Relaxed structures from a DFT study of these cases:
- an As dangling bond (backed by one Al, one Ga and one In) with O in place of the As near the interface of Al2O3 on As-terminated In0.5Ga0.5As(001)
- an As dangling bond (backed by one Al, one Ga and one In) near the interface of Al2O3 on As-terminated In0.5Ga0.5As(001)

They can include metastable forms and reference structures, such as a clean host or a free molecule. Learned potentials proposed many of the starting structures, and made any amorphous part.

A periodic cell (Al58As55Ga24H3In24O82, charge -1, net moment 1 μB), relaxed in HSE06:
246
Lattice="11.849 0 0 0 11.7451 0 -0.5169 -0.4714 31.2563" pbc="T T T"
As 0.977 0.613 0.267
As 8.222 7.633 0.293
As 10.689 4.652 0.373
As 0.619 6.402 0.4
As 8.439 1.722 0.465
As 3.616 9.332 0.603
As 9.766 9.513 0.638
Ga 2.878 5.702 1.22
In 6.053 2.702 1.349
In 5.941 8.636 1.503
In 0.088 2.657 1.598
Ga 2.809 11.442 1.583
Ga 8.787 11.483 1.83
Ga 9.105 5.786 1.86
In -0.015 8.475 1.879
As 4.35 1.256 2.892
As 4.317 7.011 2.931
As 1.751 4.131 3.004
As 7.475 4.235 3.011
As 10.271 1.254 3.173
As 1.543 10.029 3.239
As 7.384 10.028 3.226
As 10.269 7.15 3.488
Ga 3.02 2.673 4.49
Ga 8.816 2.724 4.532
In 5.819 5.591 4.531
Ga 2.961 8.475 4.515
In 0.115 5.499 4.592
In 5.787 11.583 4.58
In -0.064 11.48 4.694
Ga 8.774 8.608 4.751
As 1.601 1.254 6.036
As 7.433 1.276 6.045
As 10.205 4.157 6.044
As 4.249 10.027 6.035
As 4.288 4.127 6.076
As 1.587 7.081 6.07
As 7.364 7.088 6.085
As 10.158 10.072 6.172
In -0.047 2.685 7.51
Ga 2.913 5.614 7.526
Ga 8.808 5.653 7.504
In -0.049 8.546 7.544
Ga 2.895 11.497 7.527
In 5.865 2.7 7.579
In 5.827 8.601 7.565
Ga 8.781 11.57 7.556
As 4.248 1.227 9.039
As 10.175 1.264 9.01
As 1.504 4.191 9.004
As 7.436 4.219 9.027
As 4.23 7.103 9.015
As 10.147 7.121 9.019
As 1.511 10.057 9.025
As 7.418 10.096 9.027
Ga 2.864 2.728 10.471
Ga 8.813 2.748 10.461
In -0.133 5.622 10.483
In 5.801 5.662 10.514
Ga 2.859 8.555 10.484
Ga 8.784 8.632 10.493
In -0.099 11.533 10.489
In 5.847 11.54 10.545
As 1.447 1.329 11.947
As 1.432 7.109 11.949
As 4.253 10.004 11.945
As 7.435 1.35 11.972
As 4.202 4.181 12.004
As 10.148 4.153 12.001
As 7.376 7.17 11.959
As 10.151 10.107 11.992
Ga 2.858 -0.201 13.263
Ga 8.822 -0.073 13.439
Ga 2.736 5.614 13.438
Ga 8.719 5.654 13.363
In 5.854 2.783 13.516
In -0.127 8.591 13.454
In 5.817 8.594 13.543
In -0.115 2.737 13.565
As 4.181 1.219 14.771
As 10.019 7.099 14.836
As 1.462 10.211 14.761
As 4.06 7.088 14.88
As 7.453 10.235 14.858
As 7.35 4.387 15.023
As 10.156 1.314 15.123
As 1.416 4.212 15.111
Ga 2.887 8.833 16.216
In 5.665 -0.233 16.338
Ga 8.821 8.742 16.279
Ga 2.809 2.493 16.401
Ga 8.714 2.911 16.463
In 5.546 5.708 16.542
In 11.549 5.754 16.472
In -0.053 11.479 16.555
As 0.774 7.96 17.454
As 6.603 7.963 17.502
As 4.551 3.552 17.748
H 8.422 0.335 17.785
As 2.121 0.541 17.769
As 7.308 1.366 17.775
As 4.685 9.579 17.815
As 10.673 9.449 17.875
As 9.968 4.544 18.268
H 1.107 7.682 18.906
Al 2.983 3.987 19.438
O 9.596 -0.207 19.77
O 1.38 4.701 19.775
Al -0.192 3.786 19.894
O 6.853 5.945 19.863
Al 6.886 7.887 19.917
O -0.045 1.999 19.957
Al 8.608 5.76 20.021
Al 1.525 1.075 20.054
Al 7.408 1.781 20.214
O 6.91 9.663 20.206
O 4.511 0.374 20.362
O 8.745 7.54 20.422
Al 10.363 1.105 20.527
O 2.724 2.494 20.525
Al 8.312 10.716 20.53
O 9.071 2.378 20.556
O 3.785 5.21 20.562
O 6.037 2.809 20.75
Al 5.621 10.865 20.699
Al 4.431 1.987 20.803
Al 5.435 5.797 20.893
O 7.112 0.205 20.988
Al 2.099 5.884 21.053
O 5.409 7.565 21.097
O 1.068 -0.078 21.284
O 2.598 7.566 21.429
O 11.118 3.886 21.627
O 0.352 6.429 21.604
O 8.703 5.008 21.656
Al 9.786 8.303 21.702
O -0.361 8.926 21.869
O 9.089 9.941 21.914
Al 4.107 8.36 22.044
Al 9.273 3.358 22.057
O 4.704 10.079 22.067
O 10.454 0.829 22.31
O 6.18 5.168 22.42
Al 1.039 7.896 22.402
Al 0.578 10.45 22.386
O 4.328 2.73 22.514
Al 6.111 3.37 22.496
O 1.955 4.839 22.534
O 7.733 2.61 22.707
Al 0.143 5.043 22.65
Al 2.7 3.327 22.914
Al 7.849 5.935 22.974
O 9.202 7.226 23.014
O 1.865 9.448 23.052
Al 9.652 10.934 23.267
Al 11.376 1.938 23.351
O 1.211 2.525 23.36
Al 4.729 11.036 23.633
O 10.044 3.066 23.71
O 4.052 7.764 23.746
O 5.823 0.811 23.811
O 11.335 10.787 23.839
O 8.414 0.134 24.087
Al 7.381 1.579 24.113
O 1.197 7.327 24.092
O 3.484 0.586 24.174
O 7.01 7.129 24.221
O 11.379 5.231 24.329
O 6.053 3.193 24.352
O 6.068 10.086 24.419
O 8.23 4.905 24.456
O 8.957 9.531 24.538
Al 4.591 1.992 24.55
Al 8.7 7.81 24.625
Al 2.519 8.614 24.584
O 3.207 3.378 24.703
Al 5.332 7.212 24.819
Al 9.898 4.349 24.936
O 3.694 10.023 24.879
O -0.069 1.453 25.014
Al 7.637 10.548 25.015
Al 6.621 4.622 25.219
Al 1.453 2.448 25.259
Al 0.781 6.115 25.335
Al -0.198 -0.222 25.418
O 5.079 5.514 25.351
Al 2.955 -0.236 25.711
O 7.754 1.692 25.949
Al 3.549 4.68 25.942
O 2.44 5.981 25.965
O 9.452 7.073 25.965
Al 5.252 9.896 26.034
O 1.29 10.812 25.957
O 0.927 3.788 26.229
O 2.4 1.375 26.316
O 5.27 8.135 26.331
O 2.151 8.501 26.335
O 4.873 2.083 26.372
O 10.255 0.125 26.499
O 9.772 3.495 26.473
O 7.03 10.317 26.64
Al 9.42 1.722 26.657
O 6.734 4.106 26.872
O 0.212 6.782 26.871
O 4.367 11.198 26.881
Al 6.466 2.353 27.005
Al 10.52 7.617 27.206
O 11.066 9.318 27.254
Al 1.063 9.619 27.359
Al 2.077 7.043 27.509
Al 3.377 2.125 27.612
O 3.33 3.942 27.583
Al 1.101 3.775 27.978
Al 10.548 10.881 27.996
Al 5.156 7.673 28.07
O 3.759 6.629 28.305
Al 7.596 10.106 28.311
O 9.267 2 28.408
Al 9.625 3.767 28.364
O 0.384 11.183 28.38
Al 6.65 4.883 28.465
O 6.521 6.623 28.455
O 8.255 8.544 28.46
O 1.731 2.182 28.637
O 11.301 4.183 28.632
O 6.79 2.175 28.727
O 1.567 5.468 28.653
O 1.702 8.524 28.673
O 4.677 9.249 28.742
O 8.98 11.176 28.721
Al 4.682 11.31 28.653
O 8.382 4.96 28.811
O 10.243 6.831 28.784
O 4.348 1.415 28.931
O 6.474 11.3 29.04
Al 8.357 6.913 29.095
Al 3.49 5.075 29.223
O 2.912 11.084 29.16
Al 7.963 0.871 29.319
O 5.247 4.242 29.308
Al -0.171 5.825 29.272
Al 1.479 0.497 29.367
Al 3.031 9.325 29.563
Al 5.393 2.527 29.866
H 9.577 9.35 30.461
O 3.201 4.812 30.904
